Relaxed point defects in La2Ni3PdSb4 (P-4m2)

Each is one defect in a periodic cell, named by the atoms that it adds and removes. Nearby atoms may have rearranged, and its site needn't be the most stable one. Unless it was free, the lattice is the bulk crystal's, which may come from another functional.

One Ni vacancy (La10Ni14Pd5Sb20), relaxed in r2SCAN:
49
Lattice="9.1212 4.5606 0 4.5606 -9.1212 0 -9.1212 4.5606 -10.0407" pbc="T T T"
Ni -4.577 0.092 -10.029
Pd -6.9 2.237 -10.038
Pd -2.334 2.296 -10.038
Pd 2.266 2.309 -10.038
Ni 0.122 4.469 -10.032
Pd -2.352 6.872 -10.037
Sb -2.299 0.006 -8.701
Sb 2.197 0.022 -8.693
Sb -6.713 4.545 -8.717
Sb -2.191 4.576 -8.702
Sb 2.32 4.555 -8.663
La 0.005 -2.279 -7.592
La 4.574 2.246 -7.613
La -4.533 2.289 -7.587
La -0.005 2.281 -7.579
La 0.014 6.88 -7.617
Ni 2.278 -4.556 -6.182
Ni -2.276 -0.002 -6.184
Ni 2.265 0.004 -6.171
Ni 6.844 -0.005 -6.184
Ni 2.288 4.56 -6.167
Sb 0.002 -4.57 -5.022
Sb 4.558 -4.543 -5.033
Sb -2.283 -2.286 -5.027
Sb 2.274 -2.273 -5.019
Sb 6.839 -2.278 -5.025
Sb -0.011 0.001 -5.006
Sb 4.549 -0.003 -5.018
Sb -2.278 2.279 -5.01
Sb 2.279 2.279 -5.016
Sb 4.572 4.553 -5.019
Ni -0.01 -2.293 -3.863
Ni 4.552 -2.28 -3.857
Ni 9.12 -2.284 -3.855
Ni 0.001 2.299 -3.865
Ni 4.562 2.277 -3.868
La 6.825 -4.546 -2.457
La 6.829 -0.022 -2.457
La 2.265 -4.561 -2.448
La 2.23 0 -2.421
La 6.855 4.558 -2.42
Sb 4.533 2.266 -1.372
Sb 4.554 -6.738 -1.34
Sb 9.098 -2.336 -1.33
Sb 4.523 -2.233 -1.341
Sb 9.073 2.175 -1.337
Pd 6.837 -6.841 0
Ni 9.073 -4.648 -0.005
Ni 4.714 0.051 -0.018
